Relaxed point defects in W2SeS3 (P63/mmc)

Each is one defect in a periodic cell, named by the atoms that it adds and removes. Nearby atoms may have rearranged, and its site needn't be the most stable one. Unless it was free, the lattice is the bulk crystal's, which may come from another functional.

One interstitial S atom (S37Se12W24, charge -2), relaxed in r2SCAN+rVV10:
73
Lattice="9.6013 5.5433 0 0 11.0866 0 0 0 12.6979" pbc="T T T"
S 9.599 5.543 -0.001
Se 0.004 3.668 1.594
Se 3.18 9.253 1.597
Se 6.429 14.796 1.593
S 3.21 3.682 1.734
S 1.586 6.473 1.735
S 4.817 6.479 1.73
S 6.401 9.222 1.73
S 4.791 12.024 1.735
S 8.02 12.013 1.733
S 8.009 6.467 1.771
S 0.011 9.232 1.784
S 1.615 12.012 1.789
W 0.006 1.813 3.323
W 3.214 1.859 3.334
W 1.631 4.627 3.28
W 4.785 4.643 3.28
W 3.198 7.363 3.28
W 6.392 7.398 3.333
W 1.576 10.179 3.331
W 4.826 10.182 3.28
W 7.974 10.169 3.28
W 6.412 12.908 3.28
W 9.6 12.922 3.334
W 8.038 15.722 3.321
S 3.21 3.719 4.849
S 1.615 6.453 4.846
S 4.787 6.462 4.847
S 6.4 9.256 4.846
S 4.824 12.008 4.846
S 7.988 11.995 4.848
S 7.999 6.47 4.879
S 0.004 9.23 4.885
S 1.612 12.015 4.885
Se 0.002 3.714 4.978
Se 6.389 3.688 4.976
Se 3.221 9.229 4.979
Se 0 7.37 7.719
Se 6.382 7.398 7.717
Se 3.215 12.939 7.72
S 1.616 4.633 7.848
S 4.78 4.62 7.85
S 3.203 7.372 7.85
S 9.6 7.397 7.811
S 1.604 10.157 7.818
S 4.817 10.165 7.85
S 6.393 12.908 7.847
S 7.991 15.698 7.81
S 7.988 10.174 7.851
W 1.566 0.905 9.376
W 0.004 3.705 9.362
W 3.191 3.72 9.416
W 4.777 6.445 9.416
W 8.027 6.448 9.365
W 1.629 6.458 9.416
W 3.212 9.229 9.365
W 6.405 9.264 9.416
W 4.819 11.984 9.417
W 7.972 12 9.416
W 6.39 14.768 9.362
W 9.596 14.814 9.373
S 7.988 4.616 10.907
S 9.593 7.394 10.912
S 1.594 10.161 10.926
S 1.584 4.614 10.963
S 4.812 4.603 10.96
S 3.202 7.405 10.966
S 4.786 10.148 10.967
S 8.017 10.154 10.961
S 6.393 12.945 10.963
Se 3.174 1.832 11.103
Se 6.423 7.374 11.099
Se 9.599 12.959 11.102

One interstitial S atom (S37Se12W24, charge -1, atomic moments summing to 0.7 μB), loosely relaxed in r2SCAN+rVV10:
73
Lattice="9.6013 5.5433 0 0 11.0866 0 0 0 12.6979" pbc="T T T"
S 0.001 11.085 -0.001
Se 6.367 3.742 1.585
Se 3.14 9.283 1.58
Se 9.552 9.255 1.586
S 3.162 3.722 1.721
S 1.541 6.502 1.717
S 4.765 6.512 1.73
S 6.35 9.258 1.731
S 7.962 12.041 1.714
S 4.746 12.057 1.723
S 1.555 0.978 1.769
S 7.905 6.536 1.802
S 9.544 14.831 1.753
W 3.165 1.898 3.314
W 1.582 4.661 3.269
W 4.732 4.674 3.277
W 7.971 4.677 3.308
W 3.147 7.397 3.269
W 6.322 7.443 3.338
W 9.549 7.402 3.314
W 1.527 10.22 3.295
W 4.776 10.217 3.272
W 7.927 10.208 3.275
W 6.365 12.94 3.269
W 9.546 12.957 3.298
S 3.158 3.746 4.84
S 1.557 6.493 4.826
S 4.723 6.492 4.85
S 6.35 9.303 4.849
S 4.772 12.044 4.832
S 7.949 12.036 4.834
S 9.557 14.81 4.848
S 1.562 0.96 4.86
S 7.945 6.507 4.873
Se 6.343 3.718 4.97
Se 3.162 9.267 4.962
Se 9.558 9.292 4.972
Se 0.045 7.336 7.724
Se 6.441 7.36 7.735
Se 3.26 12.909 7.726
S 0.046 1.817 7.848
S 3.254 7.324 7.847
S 1.658 10.12 7.823
S 4.88 10.135 7.847
S 8.041 15.667 7.836
S 1.654 4.591 7.862
S 4.831 4.583 7.864
S 8.047 10.135 7.871
S 6.445 12.881 7.856
W 0.058 3.67 9.398
W 3.239 3.687 9.427
W 1.677 6.419 9.422
W 4.827 6.41 9.424
W 8.076 6.407 9.401
W 0.055 9.225 9.382
W 3.281 9.184 9.358
W 6.457 9.231 9.427
W 1.633 11.95 9.388
W 4.871 11.953 9.42
W 8.021 11.966 9.427
W 6.438 14.729 9.383
S 0.06 1.796 10.943
S 1.699 10.091 10.895
S 8.048 15.649 10.928
S 1.641 4.586 10.982
S 4.857 4.57 10.973
S 3.254 7.369 10.965
S 4.839 10.115 10.966
S 8.062 10.125 10.979
S 6.441 12.905 10.975
Se 6.463 7.344 11.117
Se 0.051 7.373 11.11
Se 3.236 12.886 11.111

One interstitial Se atom (S36Se13W24, charge -2), relaxed in r2SCAN+rVV10:
73
Lattice="9.6013 5.5433 0 0 11.0866 0 0 0 12.6979" pbc="T T T"
Se 0 -0.001 -0.001
Se 0.004 3.657 1.621
Se 3.171 9.257 1.624
Se 6.437 14.8 1.62
S 3.212 3.681 1.758
S 1.583 6.47 1.759
S 4.816 6.481 1.754
S 8 6.471 1.827
S 0.01 9.222 1.84
S 6.398 9.22 1.754
S 1.622 12.015 1.844
S 4.791 12.026 1.76
S 8.02 12.01 1.757
W 1.631 4.625 3.304
W 4.785 4.644 3.303
W 3.195 7.362 3.304
W 4.824 10.183 3.304
W 7.972 10.166 3.303
W 6.413 12.907 3.303
W 0.006 1.815 3.369
W 3.22 1.863 3.368
W 6.383 7.402 3.366
W 1.578 10.177 3.376
W 9.598 12.913 3.367
W 8.035 15.719 3.366
S 3.211 3.724 4.875
S 1.618 6.449 4.871
S 4.78 6.46 4.872
S 7.992 6.473 4.919
S 0.003 9.221 4.924
S 6.398 9.261 4.872
S 1.618 12.018 4.925
S 4.828 12.006 4.872
S 7.982 11.99 4.874
Se 0.001 3.721 5.006
Se 6.381 3.683 5.004
Se 3.228 9.224 5.008
Se 0.001 7.362 7.691
Se 6.375 7.404 7.689
Se 3.223 12.944 7.692
S -0.001 1.862 7.772
S 1.621 4.637 7.822
S 4.775 4.621 7.825
S 3.205 7.366 7.824
S 1.612 10.154 7.778
S 4.823 10.167 7.824
S 7.985 10.178 7.825
S 6.393 12.903 7.822
S 7.985 15.695 7.771
W 1.569 0.908 9.33
W 0.005 3.714 9.329
W 8.025 6.45 9.319
W 3.22 9.225 9.331
W 6.384 14.764 9.329
W 9.597 14.812 9.328
W 3.191 3.72 9.393
W 4.779 6.444 9.393
W 1.631 6.461 9.393
W 6.408 9.265 9.393
W 4.819 11.983 9.393
W 7.973 12.002 9.393
S 1.583 4.617 10.939
S 4.812 4.601 10.936
S 7.981 4.612 10.851
S 3.205 7.407 10.943
S 9.593 7.405 10.856
S 4.787 10.146 10.943
S 1.603 10.156 10.87
S 8.02 10.157 10.937
S 6.392 12.946 10.939
Se 3.166 1.827 11.076
Se 6.433 7.369 11.072
Se 9.599 12.97 11.075

One interstitial Se atom (S36Se13W24, charge -1, atomic moments summing to 0.8 μB), relaxed in r2SCAN+rVV10:
73
Lattice="9.6013 5.5433 0 0 11.0866 0 0 0 12.6979" pbc="T T T"
Se 0.001 11.085 -0.001
Se 6.398 3.805 1.61
Se 9.579 9.297 1.613
Se 3.155 9.351 1.609
S 1.566 6.556 1.735
S 7.985 12.097 1.732
S 3.189 3.773 1.755
S 4.79 6.57 1.751
S 7.94 6.599 1.842
S 6.369 9.314 1.752
S 4.765 12.117 1.757
S 9.58 14.909 1.799
S 1.618 1.056 1.85
W 1.604 4.719 3.294
W 4.756 4.732 3.301
W 7.992 4.74 3.347
W 3.169 7.454 3.288
W 4.8 10.271 3.299
W 7.949 10.262 3.294
W 6.391 12.997 3.291
W 9.571 13.011 3.318
W 3.203 1.963 3.369
W 6.346 7.502 3.366
W 9.58 7.461 3.364
W 1.565 10.284 3.352
S 1.578 6.551 4.844
S 7.975 12.09 4.85
S 1.593 1.024 4.917
S 3.181 3.821 4.877
S 4.744 6.55 4.87
S 7.963 6.567 4.91
S 6.376 9.359 4.873
S 4.813 12.093 4.867
S 9.578 14.859 4.88
Se 6.361 3.771 4.994
Se 3.195 9.312 4.995
Se 9.578 9.358 5
Se 0.025 7.269 7.696
Se 6.408 7.315 7.702
Se 3.242 12.856 7.702
S 0.025 1.768 7.816
S 1.628 4.537 7.846
S 4.79 4.534 7.829
S 3.228 7.268 7.823
S 1.64 10.06 7.786
S 4.86 10.077 7.826
S 6.422 12.806 7.82
S 8.01 15.603 7.779
S 8.025 10.076 7.853
W 8.039 6.343 9.344
W 3.258 9.125 9.33
W 0.023 9.166 9.332
W 1.611 11.887 9.35
W 6.4 14.664 9.327
W 0.032 3.616 9.379
W 3.213 3.63 9.406
W 1.654 6.365 9.403
W 4.804 6.356 9.397
W 6.434 9.173 9.408
W 4.847 11.895 9.395
W 7.999 11.909 9.403
S 7.985 15.571 10.846
S 0.023 1.718 10.897
S 4.839 4.51 10.939
S 3.234 7.313 10.944
S 1.663 10.028 10.854
S 4.813 10.057 10.945
S 6.415 12.854 10.941
S 1.618 4.531 10.965
S 8.037 10.071 10.962
Se 0.025 7.33 11.083
Se 6.448 7.276 11.087
Se 3.205 12.822 11.087

One interstitial W atom (S36Se12W25, charge +4), loosely relaxed in r2SCAN+rVV10:
73
Lattice="9.6013 5.5433 0 0 11.0866 0 0 0 12.6979" pbc="T T T"
W 9.451 5.545 0.205
Se 6.443 14.741 1.45
Se 0.07 3.699 1.455
Se 3.287 9.205 1.51
S 3.264 3.681 1.603
S 1.675 6.438 1.625
S 4.812 6.456 1.625
S 7.913 6.555 1.579
S 0.19 9.225 1.64
S 6.429 9.262 1.627
S 1.69 11.885 1.613
S 4.867 11.983 1.624
S 8.057 11.978 1.602
W 0.063 1.782 3.109
W 8.118 15.719 3.089
W 1.688 4.605 3.163
W 4.833 4.609 3.158
W 0.055 7.344 3.152
W 3.251 7.344 3.201
W 6.409 7.405 3.173
W 4.878 10.166 3.204
W 8.038 10.161 3.163
W 3.27 12.926 3.153
W 6.467 12.886 3.157
W 1.696 10.127 3.259
S 3.268 3.668 4.717
S 1.632 6.433 4.735
S 4.863 6.43 4.739
S 8.067 6.444 4.68
S 0.038 9.213 4.72
S 6.474 9.23 4.743
S 1.654 12.013 4.725
S 4.854 12.027 4.731
S 8.064 11.991 4.719
Se 0.062 3.641 4.835
Se 6.498 14.782 4.818
Se 3.294 9.199 4.938
Se 3.152 1.865 7.904
Se 6.313 7.426 7.868
Se 9.549 12.949 7.905
S 7.933 4.61 8.043
S 9.561 7.431 8.037
S 1.539 4.64 8.053
S 4.756 4.615 8.051
S 3.143 7.418 8.054
S 1.56 10.169 8.06
S 4.736 10.177 8.055
S 7.969 10.182 8.051
S 6.34 12.953 8.053
W 7.944 6.488 9.529
W 1.534 0.931 9.587
W 3.139 3.738 9.605
W 6.341 3.69 9.623
W 1.571 6.474 9.611
W 4.726 6.466 9.595
W 3.16 9.248 9.627
W 6.353 9.282 9.594
W 9.559 9.267 9.62
W 4.767 12.01 9.611
W 7.92 12.02 9.607
W 9.55 14.811 9.595
S 7.972 4.721 11.145
S 9.499 7.337 11.15
S 1.552 4.644 11.165
S 4.739 4.633 11.157
S 3.157 7.393 11.161
S 1.51 10.208 11.191
S 4.765 10.176 11.16
S 7.946 10.184 11.156
S 6.341 12.938 11.17
Se 3.144 1.868 11.298
Se 6.344 7.411 11.267
Se 9.543 12.946 11.299

One interstitial W atom (S36Se12W25, charge +2, atomic moments summing to 1.8 μB), relaxed in r2SCAN+rVV10:
73
Lattice="9.6013 5.5433 0 0 11.0866 0 0 0 12.6979" pbc="T T T"
W 9.599 5.544 -0.001
Se 3.183 9.244 1.52
Se 9.6 9.22 1.509
Se 6.413 14.786 1.512
S 3.203 3.696 1.626
S 1.597 6.461 1.629
S 4.79 6.467 1.631
S 6.392 9.242 1.629
S 4.802 12.01 1.63
S 7.998 12.003 1.626
S 8.045 6.43 1.698
S 0.003 9.316 1.711
S 1.541 11.961 1.707
W 3.21 1.857 3.182
W 1.622 4.627 3.185
W 4.774 4.631 3.186
W 3.194 7.362 3.19
W 6.381 7.398 3.184
W 4.819 10.175 3.19
W 7.973 10.172 3.184
W 6.401 12.904 3.187
W 9.594 12.915 3.182
W 8 4.621 3.271
W 9.596 7.382 3.264
W 1.596 10.161 3.283
S 3.2 3.694 4.739
S 1.592 6.46 4.739
S 4.797 6.464 4.74
S 6.398 9.237 4.739
S 4.797 12.013 4.74
S 7.999 12.003 4.739
S 1.626 0.943 4.786
S 7.969 6.484 4.785
S 9.596 14.743 4.789
Se 6.36 3.671 4.909
Se 3.239 9.212 4.917
Se 9.598 9.274 4.904
Se 0.006 7.354 7.792
Se 6.364 7.415 7.779
Se 3.243 12.956 7.787
S 0.008 1.884 7.908
S 1.635 10.143 7.911
S 7.977 15.684 7.91
S 1.604 4.624 7.957
S 4.806 4.614 7.956
S 3.205 7.39 7.957
S 4.806 10.163 7.956
S 8.011 10.167 7.957
S 6.403 12.933 7.958
W 8.007 6.467 9.412
W 0.008 9.246 9.433
W 1.603 12.006 9.426
W 0.009 3.712 9.514
W 3.202 3.723 9.51
W 1.63 6.455 9.512
W 4.784 6.452 9.506
W 3.223 9.229 9.512
W 6.409 9.266 9.506
W 4.829 11.996 9.511
W 7.981 12 9.512
W 6.393 14.77 9.515
S 8.062 4.667 10.988
S 9.6 7.311 10.985
S 1.559 10.196 11
S 1.605 4.624 11.07
S 4.802 4.617 11.066
S 3.212 7.385 11.067
S 4.814 10.16 11.065
S 8.006 10.166 11.067
S 6.4 12.931 11.071
Se 3.19 1.841 11.184
Se 0.004 7.407 11.188
Se 6.42 7.384 11.176

One interstitial W atom (S36Se12W25, charge +3, atomic moments summing to 2.8 μB), relaxed in r2SCAN+rVV10:
73
Lattice="9.6013 5.5433 0 0 11.0866 0 0 0 12.6979" pbc="T T T"
W 0.003 0.001 0.037
Se 0.008 3.706 1.529
Se 6.409 3.705 1.532
Se 3.208 9.248 1.533
S 1.584 0.918 1.691
S 3.219 3.715 1.656
S 1.611 6.464 1.659
S 4.793 6.48 1.66
S 8.023 6.467 1.69
S 0.006 9.27 1.696
S 6.398 9.259 1.659
S 4.821 12.024 1.658
S 8.005 12.006 1.657
W 3.228 1.872 3.208
W 1.635 4.635 3.215
W 4.786 4.648 3.215
W 0.004 7.373 3.211
W 3.2 7.374 3.217
W 6.38 7.416 3.212
W 4.827 10.192 3.216
W 7.981 10.181 3.214
W 6.416 12.917 3.215
W 0.004 1.849 3.257
W 8.014 4.635 3.26
W 1.6 10.176 3.26
S 1.628 0.947 4.781
S 3.215 3.702 4.77
S 1.601 6.47 4.771
S 4.804 6.481 4.772
S 7.986 6.492 4.785
S 0.007 9.222 4.785
S 6.402 9.249 4.773
S 4.808 12.03 4.769
S 8.012 12.013 4.771
Se 0.007 3.722 4.925
Se 6.392 3.696 4.926
Se 3.223 9.24 4.927
Se 6.38 7.387 7.847
Se 3.211 12.931 7.848
Se 9.596 12.905 7.849
S 1.591 4.614 8.003
S 4.795 4.598 8.005
S 3.201 7.378 8.001
S 9.596 7.405 7.989
S 1.618 10.136 7.989
S 4.799 10.145 8.002
S 8.002 10.156 8.002
S 6.388 12.925 8.003
S 7.975 15.68 7.992
W 8.003 6.451 9.514
W 1.59 11.992 9.513
W 9.599 14.777 9.516
W 3.188 3.711 9.559
W 1.622 6.447 9.559
W 4.776 6.435 9.558
W 3.223 9.211 9.562
W 6.403 9.253 9.557
W 9.599 9.255 9.563
W 4.817 11.979 9.559
W 7.968 11.991 9.559
W 6.376 14.755 9.566
S 1.598 4.621 11.117
S 4.782 4.603 11.116
S 3.205 7.369 11.115
S 9.596 7.357 11.076
S 4.81 10.147 11.114
S 1.579 10.159 11.083
S 7.992 10.163 11.115
S 6.385 12.912 11.118
S 8.02 15.707 11.083
Se 6.395 7.379 11.241
Se 3.195 12.922 11.242
Se 9.595 12.921 11.244

One interstitial W atom (S36Se12W25, charge +1, atomic moments summing to 0.9 μB), relaxed in r2SCAN+rVV10:
73
Lattice="9.6013 5.5433 0 0 11.0866 0 0 0 12.6979" pbc="T T T"
W 0.002 11.085 -0.001
Se 3.169 9.242 1.522
Se 9.596 9.206 1.503
Se 6.419 14.783 1.517
S 3.199 3.69 1.623
S 1.591 6.466 1.628
S 4.793 6.462 1.633
S 6.391 9.234 1.625
S 4.796 12.008 1.63
S 7.998 12.007 1.626
S 8.044 6.387 1.698
S 1.543 11.928 1.705
S 9.594 14.892 1.715
W 3.201 1.854 3.181
W 1.617 4.625 3.179
W 4.773 4.622 3.187
W 3.194 7.358 3.191
W 6.388 7.395 3.183
W 4.815 10.166 3.189
W 7.971 10.169 3.179
W 6.396 12.902 3.19
W 9.594 12.925 3.18
W 9.594 7.37 3.255
W 1.605 10.149 3.307
W 7.983 15.693 3.305
S 3.191 3.693 4.735
S 1.588 6.457 4.736
S 4.798 6.459 4.738
S 6.399 9.235 4.736
S 4.791 12.005 4.738
S 7.999 11.999 4.736
S 1.622 0.943 4.791
S 7.969 6.486 4.792
S 9.595 14.735 4.807
Se 3.249 9.199 4.929
Se 9.595 9.266 4.897
Se 6.341 14.744 4.927
Se 3.262 1.883 7.77
Se 0.008 7.361 7.799
Se 6.354 7.428 7.767
S 0.008 1.893 7.889
S 1.634 10.141 7.904
S 7.981 15.684 7.905
S 1.604 4.628 7.961
S 4.812 4.622 7.959
S 3.204 7.392 7.961
S 4.805 10.168 7.959
S 8.015 10.171 7.96
S 6.412 12.934 7.961
W 1.62 0.934 9.392
W 7.999 6.479 9.389
W 0.009 9.257 9.441
W 0.01 3.702 9.517
W 3.207 3.725 9.506
W 1.632 6.458 9.517
W 4.788 6.461 9.507
W 3.215 9.232 9.513
W 6.409 9.269 9.505
W 4.83 12.006 9.509
W 7.987 12.002 9.517
W 6.403 14.773 9.515
S 0.009 1.734 10.982
S 8.061 4.699 10.991
S 1.559 10.241 10.998
S 1.605 4.62 11.07
S 4.808 4.619 11.066
S 3.212 7.393 11.071
S 4.81 10.165 11.063
S 8.012 10.161 11.069
S 6.404 12.938 11.074
Se 3.184 1.844 11.179
Se 0.008 7.421 11.194
Se 6.434 7.385 11.174

Se in place of one W atom (S36Se13W23, charge -2), loosely relaxed in r2SCAN+rVV10:
72
Lattice="9.6013 5.5433 0 0 11.0866 0 0 0 12.6979" pbc="T T T"
Se 9.535 9.352 1.446
Se 6.36 3.703 1.483
Se 3.214 9.207 1.463
S 1.719 11.887 1.545
S 3.152 3.674 1.626
S 4.756 6.442 1.615
S 7.91 6.447 1.618
S 1.568 6.493 1.622
S 6.378 9.217 1.638
S 4.821 11.995 1.614
S 7.977 12.051 1.597
S 9.565 14.798 1.632
Se 0.491 2.04 3.169
W 4.733 4.624 3.177
W 7.974 4.622 3.178
W 1.592 4.684 3.177
W 3.181 7.36 3.177
W 6.329 7.368 3.177
W 1.605 10.081 3.176
W 4.812 10.159 3.178
W 7.9 10.262 3.179
W 3.244 12.885 3.176
W 6.389 12.917 3.178
W 9.564 12.952 3.177
S 3.151 3.671 4.727
S 4.757 6.44 4.741
S 7.914 6.447 4.734
S 1.569 6.492 4.733
S 6.377 9.217 4.719
S 4.82 11.995 4.741
S 9.566 14.8 4.722
S 1.719 11.889 4.805
S 7.979 12.051 4.759
Se 6.36 3.701 4.872
Se 3.212 9.207 4.891
Se 9.536 9.344 4.905
Se 0.011 7.385 7.829
Se 6.414 7.382 7.822
Se 3.211 12.929 7.829
S 0.009 1.841 7.968
S 1.611 4.61 7.969
S 4.815 4.612 7.97
S 3.212 7.384 7.971
S 1.611 10.154 7.97
S 4.808 10.156 7.966
S 8.013 10.153 7.969
S 6.412 12.93 7.97
S 8.012 15.703 7.968
W 0.013 3.686 9.525
W 3.213 3.716 9.524
W 1.634 6.445 9.524
W 4.793 6.449 9.525
W 8.035 6.447 9.525
W 3.212 9.231 9.525
W 0.01 9.259 9.527
W 6.41 9.256 9.522
W 1.587 11.99 9.525
W 4.835 11.989 9.524
W 7.99 11.988 9.523
W 6.417 14.776 9.525
S 0.01 1.841 11.082
S 1.612 4.611 11.08
S 4.815 4.613 11.079
S 3.211 7.383 11.078
S 1.613 10.154 11.08
S 4.811 10.155 11.08
S 8.012 10.152 11.078
S 6.413 12.928 11.078
S 8.012 15.701 11.083
Se 0.01 7.381 11.221
Se 6.415 7.384 11.226
Se 3.212 12.927 11.219

W in place of one S atom (S35Se12W25, charge +2), relaxed in r2SCAN+rVV10:
72
Lattice="9.6013 5.5433 0 0 11.0866 0 0 0 12.6979" pbc="T T T"
Se 0 3.696 1.509
Se 3.198 9.234 1.496
Se 6.403 14.777 1.496
S 3.2 3.693 1.638
S 1.6 6.455 1.639
S 4.806 6.468 1.635
S 7.996 6.462 1.637
S 0.001 9.227 1.633
S 6.402 9.236 1.638
S 1.605 12.004 1.634
S 4.794 12.011 1.634
S 8 11.997 1.639
W 0.001 1.812 3.178
W 3.197 1.848 3.194
W 1.628 4.624 3.202
W 4.78 4.633 3.188
W 3.202 7.36 3.188
W 6.398 7.392 3.196
W 1.571 10.168 3.189
W 4.82 10.175 3.188
W 7.971 10.168 3.203
W 6.399 12.902 3.187
W 9.599 12.925 3.191
W 8.029 15.71 3.19
S 1.588 0.919 4.747
S 3.212 3.693 4.745
S 1.602 6.466 4.744
S 4.801 6.465 4.744
S 8.012 6.463 4.747
S 0.001 9.227 4.743
S 6.389 9.238 4.747
S 4.8 12.009 4.743
S 7.998 12.008 4.745
Se 0 3.664 4.9
Se 3.199 9.234 4.876
Se 6.403 14.777 4.876
W 9.587 7.474 7.723
Se 3.148 1.874 7.754
Se 0.004 7.368 7.79
Se 6.463 7.429 7.757
S 1.616 4.609 7.93
S 4.827 4.623 7.914
S 3.211 7.386 7.918
S 1.571 10.145 7.923
S 4.774 10.173 7.911
S 7.986 10.151 7.935
S 6.395 12.933 7.917
S 8.039 15.691 7.925
W 1.516 0.913 9.474
W 0.006 3.665 9.5
W 3.231 3.736 9.48
W 1.636 6.445 9.482
W 4.811 6.461 9.461
W 8.089 6.452 9.48
W 0.003 9.228 9.495
W 3.198 9.235 9.472
W 6.365 9.287 9.484
W 4.799 12.004 9.462
W 7.971 11.991 9.482
W 6.414 14.781 9.472
S 1.646 4.618 11.043
S 4.837 4.638 11.023
S 3.221 7.384 11.02
S 1.592 10.132 11.043
S 4.766 10.183 11.026
S 7.962 10.16 11.041
S 6.383 12.936 11.021
S 8.016 15.675 11.047
S 0.004 1.839 11.11
Se 3.194 1.869 11.162
Se 0.002 7.352 11.184
Se 6.412 7.411 11.163

W in place of one S atom (S35Se12W25, charge -2), relaxed in r2SCAN+rVV10:
72
Lattice="9.6013 5.5433 0 0 11.0866 0 0 0 12.6979" pbc="T T T"
Se 0.033 3.699 1.515
Se 3.244 9.24 1.535
Se 6.457 14.785 1.529
S 3.244 3.708 1.683
S 1.645 6.47 1.662
S 4.857 6.477 1.679
S 8.041 6.483 1.701
S 0.029 9.234 1.657
S 6.455 9.229 1.683
S 1.65 12.012 1.666
S 4.844 12.018 1.664
S 8.044 12.003 1.671
W 0.063 1.844 3.221
W 1.632 4.641 3.22
W 4.843 4.646 3.23
W 0.047 7.392 3.22
W 3.246 7.36 3.224
W 1.593 10.173 3.218
W 4.879 10.185 3.224
W 8.033 10.158 3.248
W 3.246 12.927 3.225
W 6.443 12.91 3.224
W 8.083 15.717 3.237
W 6.441 7.4 3.261
S 3.238 3.704 4.763
S 1.639 6.469 4.779
S 4.837 6.468 4.799
S 0.041 9.228 4.788
S 6.44 9.249 4.798
S 1.639 12.005 4.786
S 4.845 12.018 4.781
S 8.046 12.014 4.782
S 8.112 6.514 4.859
Se 3.234 9.24 4.904
Se 6.458 14.781 4.929
Se 0.022 3.654 4.992
W 8.906 6.921 7.294
Se 3.103 1.849 7.741
Se 6.495 7.493 7.717
Se 9.58 12.933 7.767
S 1.543 4.593 7.87
S 4.806 4.642 7.874
S 8.131 4.718 7.88
S 3.214 7.377 7.906
S 1.556 10.158 7.879
S 4.775 10.173 7.9
S 7.983 10.154 7.887
S 6.372 12.972 7.903
W 1.423 0.902 9.38
W 3.165 3.736 9.413
W 1.599 6.437 9.441
W 9.538 9.171 9.401
W 4.777 12.004 9.436
W 6.387 3.745 9.456
W 4.802 6.443 9.466
W 3.187 9.234 9.453
W 0.014 9.251 9.477
W 6.387 9.305 9.474
W 7.955 12.009 9.453
W 7.96 6.447 9.585
S 1.556 4.585 10.96
S 4.762 4.606 11.001
S 3.182 7.372 10.994
S 9.56 7.391 11.021
S 1.591 10.187 10.989
S 4.757 10.19 11.011
S 8.005 10.167 10.996
S 6.355 12.956 10.986
Se 3.122 1.852 11.084
S 7.991 15.649 11.073
Se 6.328 7.441 11.225
Se 9.589 12.901 11.155

W in place of one S atom (S35Se12W25, charge -4), relaxed in r2SCAN+rVV10:
72
Lattice="9.6013 5.5433 0 0 11.0866 0 0 0 12.6979" pbc="T T T"
Se 6.433 3.727 1.589
Se 3.164 9.267 1.581
S 3.21 3.69 1.71
S 1.59 6.437 1.708
S 4.84 6.483 1.723
S 6.381 9.238 1.716
Se 9.596 9.153 1.68
S 4.754 12.029 1.718
S 8.003 11.981 1.704
S 9.6 14.772 1.72
S 1.525 0.967 1.844
S 8.069 6.515 1.848
W 3.197 7.362 3.241
W 6.398 12.903 3.24
W 3.169 1.905 3.298
W 1.657 4.596 3.274
W 4.774 4.64 3.271
W 6.419 7.455 3.304
W 7.932 10.147 3.276
W 1.513 10.168 3.299
W 4.808 10.187 3.27
W 9.592 12.916 3.267
W 8.09 15.716 3.3
W 0.004 1.83 3.515
S 1.608 6.457 4.803
S 4.793 6.478 4.811
S 4.797 12.026 4.808
S 7.981 12.006 4.808
S 3.21 3.718 4.861
S 0 9.194 4.868
Se 3.189 9.226 4.941
S 6.374 9.27 4.863
Se 6.406 14.776 4.937
S 7.984 6.456 5.113
S 1.619 11.985 5.134
Se 9.588 9.339 5.255
W 0 1.766 6.626
Se 3.208 1.871 7.694
Se 0.008 7.343 7.727
Se 6.396 7.424 7.694
S 1.643 4.615 7.828
S 1.591 10.126 7.816
S 7.964 10.166 7.833
S 8.03 15.667 7.812
S 4.838 4.63 7.859
S 3.207 7.385 7.873
S 4.778 10.176 7.864
S 6.399 12.925 7.873
W 1.534 0.919 9.261
W 0.007 3.642 9.268
W 8.081 6.464 9.252
W 3.225 3.726 9.393
W 1.635 6.436 9.425
W 4.784 6.448 9.427
W 0.01 9.238 9.385
W 3.201 9.235 9.425
W 6.39 9.274 9.4
W 4.826 11.993 9.434
W 7.981 11.986 9.427
W 6.418 14.775 9.419
S 0.003 1.842 10.799
S 1.57 4.564 10.915
S 8.033 4.662 10.906
S 8.047 10.113 10.918
S 1.585 10.204 10.911
S 4.812 4.607 10.975
S 3.205 7.389 10.981
Se 6.464 7.371 11.05
S 4.8 10.155 10.984
S 6.408 12.932 10.982
Se 3.145 1.832 11.053
Se 0.007 7.387 11.112

W in place of one S atom (S35Se12W25, charge +1, atomic moments summing to 0.9 μB), loosely relaxed in r2SCAN+rVV10:
72
Lattice="9.6013 5.5433 0 0 11.0866 0 0 0 12.6979" pbc="T T T"
Se 3.2 9.234 1.511
Se 9.6 9.243 1.52
Se 6.402 14.777 1.512
S 1.607 12.004 1.648
S 3.2 3.693 1.656
S 1.599 6.457 1.658
S 4.805 6.466 1.654
S 7.994 6.463 1.651
S 0.001 9.226 1.65
S 6.402 9.236 1.656
S 4.795 12.011 1.652
S 8.001 11.999 1.658
W 0.001 1.814 3.189
W 3.197 1.848 3.211
W 1.628 4.625 3.219
W 4.779 4.631 3.208
W 3.201 7.36 3.207
W 6.399 7.393 3.213
W 1.573 10.169 3.205
W 4.82 10.175 3.207
W 7.97 10.169 3.22
W 6.4 12.903 3.207
W 9.599 12.926 3.211
W 8.028 15.711 3.206
S 1.587 0.921 4.76
S 3.21 3.692 4.765
S 1.603 6.466 4.764
S 4.801 6.464 4.763
S 8.015 6.465 4.76
S 0.002 9.229 4.76
S 6.391 9.238 4.766
S 4.799 12.009 4.761
S 7.998 12.009 4.765
Se 0 3.667 4.913
Se 3.198 9.235 4.897
Se 6.404 14.777 4.897
W 9.565 7.408 7.61
Se 3.125 1.875 7.747
Se 6.487 7.429 7.747
Se 0.005 7.373 7.771
S 1.61 4.589 7.915
S 4.825 4.624 7.897
S 3.215 7.39 7.9
S 7.994 10.137 7.919
S 1.567 10.171 7.914
S 4.779 10.171 7.9
S 6.39 12.935 7.901
S 8.041 15.713 7.913
W 4.815 6.46 9.444
W 4.794 12.004 9.447
W 1.524 0.927 9.486
W 0.007 3.637 9.476
W 3.225 3.735 9.463
W 1.637 6.442 9.457
W 8.077 6.459 9.497
W 0.004 9.24 9.475
W 3.197 9.239 9.457
W 6.381 9.285 9.466
W 7.972 11.991 9.459
W 6.413 14.784 9.456
S 1.631 4.621 11.017
S 4.832 4.636 11.008
S 3.221 7.381 10.997
S 1.596 10.134 11.028
S 4.772 10.18 11.01
S 7.978 10.166 11.015
S 6.385 12.934 10.999
S 8.014 15.672 11.037
S 0.004 1.849 11.093
Se 3.199 1.866 11.16
Se 0.004 7.355 11.155
Se 6.404 7.412 11.162
